Relaxed structures from a DFT study of interstitial H in amorphous In-Ga-Zn oxide (In:Ga:Zn = 3:2:1)

They can include metastable forms and reference structures, such as a clean host or a free molecule. Learned potentials proposed many of the starting structures, and made any amorphous part.

A periodic cell (Ga24HIn36O102Zn12, charge -1), relaxed in r2SCAN:
175
Lattice="13.0886 0 0 0 13.0886 0 0 0 13.0886" pbc="T T T"
O 8.286 9.906 0.045
O 2.717 0.572 0.121
O 5.106 2.833 0.183
O 3.029 10.76 0.189
Ga 7.578 8.23 0.344
O 3.789 5.325 0.39
O 10.625 0.401 0.453
In 12.59 7.322 0.507
O 3.22 8.088 0.582
O 10.759 8.333 0.822
O 0.088 1.169 0.952
O 11.633 5.389 1.059
O 0.433 9.2 1.135
In 7.159 11.489 1.125
O 8.012 4.728 1.203
O 5.442 10.322 1.152
Ga 8.389 2.839 1.337
O 10.195 3.104 1.338
Zn 4.662 6.832 1.386
O 5.686 0.081 1.498
Ga 1.812 1.481 1.471
In 3.756 12.22 1.485
Zn 11.561 1.854 1.826
O 2.158 3.266 1.844
In 4.22 3.788 1.795
In 0.688 4.739 1.802
O 10.946 10.897 1.764
O 7.778 7.581 2.103
Zn 2.093 8.417 2.116
Zn 10.167 12.56 2.25
O 0.751 6.753 2.362
O 5.461 5.38 2.514
Ga 7.239 5.821 2.538
O 2.863 0.612 2.69
In 9.828 8.178 2.701
O 8.386 11.931 2.68
In 10.553 4.543 2.766
In 12.621 10.194 2.757
O 7.734 2.196 2.91
Zn 4.991 9.59 2.932
O 12.43 3.601 2.959
Zn 6 1.282 3.077
O 4.111 7.891 3.108
O 11.265 0.643 3.329
O 3.746 11.101 3.311
O 10.115 6.319 3.567
O 4.633 2.702 3.651
O 1.222 9.153 3.688
O 0.567 11.763 3.69
O 11.285 9.084 3.936
Ga 12.848 0.235 4.097
O 0.877 1.708 4.124
O 6.327 10.437 4.117
O 7.407 5.312 4.303
In 0.649 7.174 4.415
Ga 7.753 12.022 4.412
O 6.095 13.015 4.493
In 2.968 1.56 4.554
Ga 0.208 3.374 4.572
O 9.813 3.573 4.553
O 1.1 5.005 4.606
Ga 8.525 2.206 4.712
O 8.764 8.314 4.746
Ga 4.004 7.188 4.82
In 2.169 10.724 4.768
Ga 4.825 11.691 4.844
In 5.723 4.152 4.92
O 8.868 0.372 4.981
O 3.928 5.301 5.071
In 8.921 6.265 5.343
O 6.851 2.488 5.485
O 2.405 7.668 5.546
In 6.971 9.055 5.514
O 3.272 12.782 5.474
O 5.585 7.439 5.718
In 10.266 9.6 5.664
O 4.09 10.259 5.811
O 8.457 10.866 5.758
O 12.491 0.193 5.938
Ga 2.393 4.762 5.96
O 2.212 2.888 6.119
O 12.381 3.244 6.162
O 12.734 7.532 6.151
In 10.389 0.208 6.44
Ga 10.597 3.683 6.359
Zn 6.197 1.016 6.515
O 10.439 5.51 6.521
O 1.035 10.412 6.53
O 11.152 11.185 6.637
O 9.534 2.234 6.688
O 5.82 4.569 7.079
O 7.85 6.845 7.12
Ga 12.917 11.686 7.104
O 6.001 12.265 7.08
In 0.327 1.711 7.244
Ga 6.076 6.4 7.215
In 1.302 8.426 7.241
Ga 11.491 6.842 7.323
O 1.86 5.803 7.401
O 10.323 8.329 7.423
Zn 3.097 12.674 7.439
Zn 5.027 10.402 7.493
O 6.756 9.488 7.551
In 7.837 11.421 7.811
O 1.186 12.898 7.832
O 4.137 1.173 7.948
O 9.233 12.96 8.17
O 11.682 1.061 8.335
O 6.793 1.701 8.369
H 3.241 4.306 8.45
Zn 0.569 4.814 8.513
Ga 6.277 3.528 8.588
In 8.279 8.234 8.642
In 8.882 2.042 8.712
O 10.559 3.652 8.843
O 12.126 5.937 8.759
O 5.301 6.882 8.776
O 2.745 8.403 8.773
O 12.903 8.577 8.777
O 3.897 11.301 8.768
O 0.738 2.95 8.919
In 3.246 6.3 8.989
In 11.168 9.658 9.015
O 9.139 10.179 9.032
O 12.294 11.449 9.004
In 3.069 2.63 9.094
O 7.966 3.999 9.125
In 5.421 0.074 9.245
Ga 9.476 4.879 9.672
O 9.423 6.721 9.732
O 6.878 11.786 9.672
In 10.711 12.705 9.737
Ga 3.211 9.901 9.811
O 5.019 3.376 9.872
In 0.897 12.495 9.946
In 11.844 2.417 9.999
O 2.364 0.836 10.117
O 1.453 5.692 10.22
In 13.006 7.159 10.269
O 9.838 1.408 10.506
O 7.401 8.668 10.536
O 1.746 10.717 10.57
In 5.76 7.419 10.867
O 12.497 0.535 10.991
O 3.987 6.241 10.963
In 7.993 10.729 11.03
O 10.851 9.011 11.069
O 4.364 9.21 11.102
O 4.892 0.688 11.2
O 2.818 3.157 11.392
Ga 9.993 7.422 11.375
O 9.893 11.662 11.392
Zn 1.143 4.107 11.504
O 9.572 4.559 11.611
O 6.527 5.438 11.583
Ga 3.205 1.319 11.659
O 12.378 3.54 11.657
In 4.737 4.296 11.742
O 11.58 6.472 11.722
O 0.891 8.056 11.904
Zn 9.182 0.591 12.218
In 2.485 6.642 12.314
O 7.482 12.484 12.425
Ga 11.249 4.727 12.46
Ga 8.064 5.233 12.477
In 1.206 10.117 12.499
O 12.63 11.37 12.541
O 8.672 7.005 12.573
Ga 12.295 0.073 12.797
In 6.169 1.09 12.753
O 7.97 2.09 12.85
In 10.732 10.29 12.869
O 0.91 5.464 12.97
Ga 4.369 9.438 12.958
O 5.8 7.906 13.06

A periodic cell (Ga24HIn36O102Zn12, charge -1), relaxed in HSE06:
175
Lattice="13.0886 0 0 0 13.0886 0 0 0 13.0886" pbc="T T T"
O 8.273 9.918 0.046
O 2.718 0.569 0.096
O 5.102 2.851 0.149
O 3.018 10.748 0.188
O 10.626 0.381 0.447
O 3.787 5.324 0.377
Ga 7.583 8.245 0.365
In 12.599 7.319 0.522
O 3.232 8.086 0.589
O 10.772 8.321 0.842
O 0.091 1.163 0.922
O 11.652 5.389 1.074
O 0.438 9.199 1.143
O 5.433 10.342 1.15
In 7.148 11.506 1.11
O 8.023 4.727 1.225
Ga 8.414 2.849 1.375
O 10.219 3.098 1.393
Zn 4.671 6.834 1.384
O 5.675 0.086 1.465
Ga 1.808 1.48 1.455
In 3.764 12.205 1.457
Zn 11.569 1.817 1.826
O 2.178 3.267 1.822
In 4.239 3.793 1.774
In 0.71 4.746 1.812
O 10.957 10.88 1.757
O 7.787 7.588 2.114
Zn 2.09 8.408 2.122
Zn 10.151 12.527 2.244
O 0.761 6.756 2.37
O 5.486 5.385 2.466
O 2.897 0.601 2.628
Ga 7.264 5.821 2.56
In 9.835 8.142 2.71
O 8.356 11.922 2.678
In 10.631 4.526 2.805
In 12.61 10.167 2.766
O 7.714 2.199 2.923
Zn 4.985 9.6 2.933
O 12.51 3.657 3.035
Zn 5.988 1.271 3.07
O 4.111 7.897 3.125
O 11.248 0.609 3.314
O 3.728 11.105 3.302
O 10.018 6.271 3.54
O 4.633 2.712 3.629
O 1.225 9.147 3.705
O 0.526 11.732 3.716
O 11.263 9.073 3.937
O 0.866 1.648 3.973
Ga 12.821 0.22 4.099
O 6.305 10.422 4.141
O 7.376 5.323 4.331
In 0.697 7.184 4.439
Ga 7.737 12.024 4.417
In 2.95 1.534 4.465
O 9.78 3.54 4.524
O 6.08 12.998 4.472
Ga 0.386 3.347 4.622
Ga 8.483 2.186 4.719
O 1.112 5.094 4.671
Ga 4.023 7.217 4.841
O 8.773 8.296 4.778
In 2.153 10.739 4.758
Ga 4.807 11.696 4.826
In 5.726 4.136 4.932
O 8.858 0.368 4.986
O 3.973 5.326 5.063
In 8.904 6.258 5.362
O 3.26 12.811 5.449
O 6.816 2.463 5.509
In 6.995 9.066 5.518
O 2.43 7.676 5.601
O 5.596 7.477 5.745
In 10.267 9.594 5.673
O 8.461 10.857 5.744
O 2.078 2.947 5.829
O 4.049 10.309 5.827
O 12.465 0.216 5.941
Ga 2.449 4.801 5.958
O 12.387 3.209 6.121
Ga 10.612 3.664 6.247
O 12.78 7.539 6.176
In 10.356 0.205 6.447
O 10.467 5.492 6.472
O 1.028 10.451 6.531
Zn 6.099 1.045 6.6
O 11.142 11.206 6.591
O 9.545 2.249 6.7
O 5.841 4.594 7.072
Ga 12.888 11.705 7.097
O 6.043 12.251 7.083
Ga 6.085 6.421 7.222
O 7.866 6.833 7.152
In 0.213 1.706 7.301
Ga 11.514 6.815 7.3
In 1.295 8.494 7.256
O 10.37 8.318 7.425
Zn 3.079 12.671 7.419
O 2.024 5.758 7.488
O 6.777 9.484 7.548
Zn 5.046 10.42 7.478
In 7.852 11.403 7.809
O 1.161 12.925 7.835
O 4.208 1.107 7.925
H 3.021 3.847 7.953
O 9.205 12.959 8.17
O 11.609 1.04 8.357
O 6.784 1.736 8.43
Zn 0.644 4.793 8.531
Ga 6.267 3.562 8.594
In 8.301 8.232 8.647
In 8.882 2.067 8.717
O 12.199 5.938 8.725
O 5.314 6.903 8.789
O 2.753 8.483 8.768
O 12.94 8.594 8.833
O 3.92 11.321 8.775
O 10.523 3.65 8.937
O 0.615 2.928 8.955
In 3.269 6.437 9.034
In 11.188 9.634 9.045
O 9.168 10.161 9.014
O 12.27 11.448 8.99
In 3.096 2.558 9.088
O 7.938 4.008 9.177
In 5.438 0.017 9.258
Ga 9.442 4.877 9.73
O 6.887 11.741 9.675
In 10.676 12.69 9.731
O 4.906 3.588 9.776
O 9.436 6.719 9.751
Ga 3.226 9.953 9.837
In 0.882 12.504 9.936
In 11.804 2.411 10.04
O 2.393 0.81 10.105
O 1.497 5.696 10.227
In 13.021 7.13 10.273
O 9.813 1.383 10.508
O 7.412 8.669 10.524
O 1.752 10.755 10.589
In 5.786 7.433 10.889
O 12.491 0.519 10.985
O 3.991 6.304 10.984
In 8.005 10.716 11.034
O 10.838 9.007 11.089
O 4.381 9.242 11.108
O 4.929 0.785 11.157
O 2.816 3.146 11.367
Ga 9.999 7.414 11.394
O 9.892 11.636 11.386
Zn 1.14 4.096 11.513
O 6.519 5.452 11.616
Ga 3.217 1.323 11.653
O 12.37 3.534 11.687
In 4.721 4.322 11.73
O 9.565 4.584 11.664
O 11.593 6.472 11.728
O 0.891 8.049 11.912
Zn 9.173 0.593 12.228
In 2.482 6.645 12.338
O 7.469 12.492 12.415
Ga 11.259 4.735 12.481
Ga 8.053 5.252 12.517
In 1.197 10.113 12.5
O 12.626 11.354 12.543
O 8.663 7.022 12.582
Ga 12.29 0.056 12.788
In 6.178 1.112 12.752
O 7.978 2.081 12.904
In 10.737 10.28 12.875
O 0.92 5.459 12.978
Ga 4.368 9.439 12.961
O 5.811 7.929 13.064

A periodic cell (Ga24HIn36O102Zn12, charge -1), relaxed in r2SCAN:
175
Lattice="13.0886 0 0 0 13.0886 0 0 0 13.0886" pbc="T T T"
O 5.082 2.875 0.045
O 2.795 0.642 0.065
O 5.844 7.956 0.081
O 3.801 5.357 0.235
O 8.344 9.941 0.164
O 3.003 10.794 0.216
Ga 7.649 8.258 0.405
O 10.601 0.339 0.507
In 12.641 7.311 0.515
O 3.215 8.083 0.543
O 10.793 8.288 0.829
O 0.081 1.175 0.924
O 11.657 5.385 1.062
O 8.059 4.699 1.236
O 0.493 9.16 1.219
O 5.405 10.347 1.227
In 7.138 11.496 1.177
Ga 8.428 2.804 1.34
O 10.23 3.097 1.318
Zn 4.62 6.832 1.347
Ga 1.816 1.487 1.396
O 5.673 0.111 1.495
In 3.768 12.217 1.507
In 4.23 3.805 1.681
Zn 11.561 1.831 1.842
O 2.169 3.273 1.772
In 0.686 4.734 1.782
O 10.892 10.767 1.901
O 7.844 7.561 2.125
Zn 2.118 8.328 2.185
Zn 10.164 12.487 2.305
O 5.454 5.396 2.435
Ga 7.239 5.832 2.501
O 0.767 6.704 2.468
O 2.779 0.567 2.648
In 9.907 8.201 2.737
O 8.363 11.905 2.736
In 10.545 4.551 2.753
In 12.656 10.123 2.832
O 7.766 2.136 2.892
O 12.436 3.629 2.97
Zn 4.96 9.545 3.009
Zn 6.009 1.275 3.1
O 3.984 7.865 3.135
O 11.246 0.625 3.332
O 3.743 11.095 3.333
O 4.625 2.692 3.555
O 10.189 6.319 3.608
O 0.547 11.754 3.692
O 1.286 9.089 3.82
O 11.407 8.982 4.05
Ga 12.826 0.227 4.105
O 0.846 1.702 4.092
O 7.451 5.275 4.231
O 6.291 10.383 4.213
In 2.96 1.521 4.485
O 9.819 3.515 4.517
In 0.645 7.119 4.515
Ga 7.726 11.972 4.463
O 6.075 12.979 4.495
Ga 0.178 3.354 4.583
Ga 8.516 2.167 4.692
O 8.813 8.383 4.666
In 5.756 4.156 4.838
O 1.096 4.945 4.799
In 2.149 10.786 4.776
Ga 3.926 7.127 4.854
Ga 4.819 11.647 4.879
O 8.843 0.341 5.018
O 3.925 5.209 4.989
In 8.896 6.314 5.305
O 6.816 2.447 5.412
O 3.259 12.773 5.465
O 5.548 7.446 5.598
In 7.01 8.986 5.606
In 10.274 9.59 5.696
O 2.373 7.367 5.818
O 8.423 10.835 5.829
O 12.449 0.197 5.943
O 3.996 10.252 5.854
Ga 2.498 4.572 5.979
O 2.237 2.7 6.122
O 12.326 3.21 6.157
Ga 10.549 3.676 6.304
O 12.8 7.448 6.287
In 10.348 0.219 6.48
Zn 6.173 1.015 6.486
O 0.967 10.461 6.512
O 10.347 5.491 6.561
O 9.48 2.253 6.716
O 11.105 11.202 6.667
O 6.031 4.629 6.945
O 7.742 7.114 6.893
Ga 12.862 11.716 7.132
O 5.958 12.292 7.102
In 0.295 1.71 7.236
Ga 5.944 6.483 7.223
Ga 11.45 6.793 7.347
In 1.272 8.569 7.303
O 10.343 8.309 7.442
Zn 3.068 12.765 7.428
Zn 4.936 10.409 7.517
O 6.639 9.502 7.643
O 2.469 4.847 7.809
O 1.157 12.908 7.835
O 4.121 1.268 7.913
In 7.791 11.411 7.852
O 9.192 12.973 8.208
O 11.66 1.069 8.357
O 6.77 1.758 8.358
Ga 6.255 3.56 8.452
Zn 0.68 4.852 8.609
O 12.216 5.913 8.738
In 3.664 6.507 8.653
In 8.188 8.2 8.714
In 8.855 2.061 8.757
O 2.805 8.551 8.752
O 3.881 11.406 8.808
O 0.737 2.925 8.929
O 10.511 3.635 8.913
O 12.915 8.643 8.856
In 2.959 2.731 8.957
In 11.127 9.653 9.041
O 9.1 10.153 9.025
O 12.27 11.456 9.028
In 5.379 0.091 9.206
O 7.873 4.063 9.236
O 6.593 6.662 9.182
O 4.768 3.789 9.495
H 7.02 5.827 9.462
Ga 9.463 4.874 9.733
O 9.476 6.721 9.733
O 6.876 11.865 9.704
In 10.686 12.704 9.754
Ga 3.228 10 9.88
In 0.897 12.524 9.949
In 11.835 2.408 10.032
O 2.373 0.858 10.07
O 1.47 5.754 10.289
In 12.998 7.175 10.286
O 9.825 1.407 10.541
O 1.742 10.771 10.637
O 7.465 8.782 10.707
O 4.083 6.4 10.763
O 12.478 0.513 11.019
O 4.949 0.926 11.084
In 5.85 7.511 11.069
O 10.832 9.031 11.106
In 7.975 10.791 11.073
O 4.413 9.307 11.152
O 2.807 3.227 11.258
Ga 9.996 7.436 11.399
O 9.881 11.68 11.429
Zn 1.136 4.179 11.529
Ga 3.219 1.398 11.584
In 4.701 4.351 11.588
O 9.568 4.543 11.649
O 12.393 3.546 11.677
O 6.515 5.422 11.675
O 11.577 6.467 11.723
O 0.872 8.107 11.912
In 2.516 6.696 12.142
Zn 9.174 0.564 12.249
Ga 11.251 4.728 12.473
Ga 8.069 5.209 12.527
O 7.436 12.473 12.458
O 8.659 6.995 12.575
In 1.18 10.128 12.556
In 6.151 1.106 12.746
O 12.583 11.338 12.662
Ga 12.264 0.05 12.819
O 7.973 2.071 12.858
In 10.684 10.273 12.943
O 0.951 5.553 12.997
Ga 4.343 9.483 13.016

A periodic cell (Ga24HIn36O102Zn12, charge -1), relaxed in HSE06:
175
Lattice="13.0886 0 0 0 13.0886 0 0 0 13.0886" pbc="T T T"
O 5.091 2.881 0.042
O 2.808 0.646 0.089
O 5.84 7.967 0.074
O 3.792 5.35 0.219
O 8.332 9.947 0.166
O 2.984 10.789 0.233
Ga 7.639 8.269 0.406
O 10.605 0.354 0.486
In 12.637 7.315 0.519
O 3.21 8.077 0.532
O 0.088 1.158 0.914
O 10.799 8.297 0.859
O 11.664 5.392 1.066
O 8.046 4.699 1.233
O 0.488 9.157 1.216
O 5.399 10.351 1.219
In 7.126 11.498 1.169
Ga 8.437 2.818 1.328
O 10.237 3.107 1.343
Zn 4.617 6.832 1.327
Ga 1.814 1.49 1.407
O 5.662 0.105 1.481
In 3.758 12.221 1.504
In 4.239 3.807 1.67
Zn 11.554 1.805 1.817
O 2.18 3.278 1.764
In 0.709 4.747 1.792
O 10.967 10.832 1.829
O 7.839 7.553 2.118
Zn 2.112 8.328 2.18
Zn 10.158 12.485 2.291
O 5.454 5.401 2.402
Ga 7.237 5.824 2.508
O 0.782 6.702 2.485
O 2.786 0.57 2.648
In 9.886 8.155 2.744
O 8.356 11.887 2.725
In 10.592 4.544 2.768
In 12.646 10.12 2.826
O 7.769 2.119 2.862
O 12.48 3.67 3
Zn 4.953 9.559 3.009
Zn 6.004 1.272 3.089
O 3.984 7.873 3.139
O 11.246 0.62 3.323
O 3.73 11.107 3.331
O 4.632 2.7 3.551
O 10.128 6.287 3.603
O 0.523 11.741 3.724
O 1.27 9.094 3.819
O 11.327 9.042 4.009
Ga 12.817 0.229 4.114
O 0.848 1.69 4.068
O 7.432 5.272 4.24
O 6.283 10.385 4.223
In 2.958 1.519 4.474
O 9.829 3.483 4.494
In 0.72 7.108 4.528
Ga 7.717 11.957 4.451
O 6.077 12.973 4.489
Ga 8.521 2.153 4.639
Ga 0.244 3.352 4.602
O 8.796 8.36 4.69
O 1.134 4.96 4.82
In 2.138 10.779 4.776
In 5.763 4.143 4.861
Ga 3.957 7.136 4.857
Ga 4.801 11.663 4.864
O 8.826 0.34 5.018
O 3.958 5.221 5.01
In 8.87 6.308 5.325
O 6.843 2.449 5.391
O 3.264 12.794 5.469
O 5.581 7.446 5.59
In 7.009 8.993 5.607
In 10.255 9.591 5.695
O 2.41 7.404 5.822
O 3.987 10.28 5.847
O 8.417 10.835 5.822
O 12.435 0.224 5.953
Ga 2.534 4.578 5.995
O 2.23 2.721 6.062
O 12.349 3.211 6.149
Ga 10.568 3.665 6.252
O 12.825 7.46 6.261
In 10.334 0.209 6.463
Zn 6.272 0.999 6.472
O 10.368 5.481 6.519
O 0.969 10.47 6.52
O 11.107 11.221 6.603
O 9.525 2.249 6.728
O 7.745 7.097 6.927
O 6.041 4.616 6.959
Ga 12.847 11.72 7.12
O 5.982 12.308 7.121
Ga 5.946 6.476 7.227
In 0.263 1.71 7.266
Ga 11.472 6.787 7.308
In 1.259 8.583 7.31
O 10.384 8.308 7.417
Zn 3.055 12.778 7.437
Zn 4.942 10.43 7.502
O 6.643 9.508 7.629
O 2.489 4.876 7.813
O 1.135 12.909 7.842
In 7.8 11.399 7.857
O 4.086 1.266 7.983
O 9.2 12.962 8.192
O 6.786 1.763 8.349
O 11.662 1.078 8.393
Ga 6.255 3.557 8.472
Zn 0.703 4.851 8.615
In 3.692 6.541 8.627
In 8.873 2.072 8.747
O 12.245 5.931 8.704
In 8.161 8.196 8.734
O 2.785 8.55 8.751
O 3.886 11.398 8.807
O 0.762 2.922 8.923
O 12.917 8.639 8.872
In 2.953 2.712 9.023
O 10.512 3.641 8.971
In 11.124 9.627 9.047
O 9.104 10.119 8.999
O 12.235 11.446 9.005
In 5.394 0.093 9.202
O 6.598 6.664 9.213
O 7.875 4.049 9.253
O 4.775 3.757 9.525
H 7.019 5.837 9.502
O 9.465 6.721 9.742
O 6.889 11.868 9.699
In 10.673 12.7 9.747
Ga 9.448 4.872 9.76
Ga 3.219 10.002 9.874
In 0.868 12.506 9.947
O 2.323 0.843 10.116
In 11.818 2.398 10.061
O 1.442 5.736 10.321
In 12.998 7.162 10.284
O 9.808 1.391 10.525
O 1.737 10.772 10.635
O 4.066 6.411 10.748
O 7.429 8.805 10.703
O 12.46 0.499 11.016
O 4.944 0.892 11.094
In 5.83 7.517 11.074
O 10.814 9.027 11.11
In 7.961 10.795 11.078
O 4.393 9.313 11.156
O 2.809 3.205 11.274
Ga 9.993 7.429 11.399
O 9.868 11.664 11.41
Ga 3.217 1.369 11.596
Zn 1.133 4.169 11.554
In 4.697 4.354 11.59
O 12.383 3.543 11.688
O 9.561 4.571 11.677
O 6.499 5.435 11.692
O 11.577 6.472 11.723
O 0.864 8.099 11.914
In 2.507 6.692 12.135
Zn 9.166 0.562 12.24
Ga 11.255 4.739 12.48
Ga 8.055 5.235 12.538
In 1.177 10.117 12.549
O 7.426 12.471 12.462
O 8.65 7.015 12.572
O 12.591 11.327 12.606
In 6.146 1.109 12.745
Ga 12.265 0.03 12.814
O 7.966 2.058 12.868
In 10.691 10.268 12.927
O 0.952 5.559 13.015
Ga 4.328 9.487 13.015
